Relaxed crystal structures

Ba3Ga3N5 (C2/c), relaxed in PBEsol:
{"group": "C2/c", "cell": {"a": 16.65, "b": 8.29, "c": 11.523, "beta": 109.77}, "sites": [["Ba", "4e", 0, 0.1556, 0.25], ["Ba", "4e", 0, 0.6613, 0.25], ["Ba", "8f", 0.1884, 0.4113, 0.3848], ["Ba", "8f", 0.2058, 0.125, 0.8369], ["Ga", "8f", 0.0796, 0.0683, 0.9972], ["Ga", "8f", 0.0801, 0.4348, 0.0574], ["Ga", "8f", 0.0984, 0.2447, 0.5502], ["N", "8f", 0.0302, 0.3985, 0.4195], ["N", "8f", 0.0453, 0.0731, 0.619], ["N", "8f", 0.138, 0.2694, 0.0002], ["N", "8f", 0.1521, 0.1034, 0.4594], ["N", "8f", 0.1574, 0.4082, 0.6755]]}
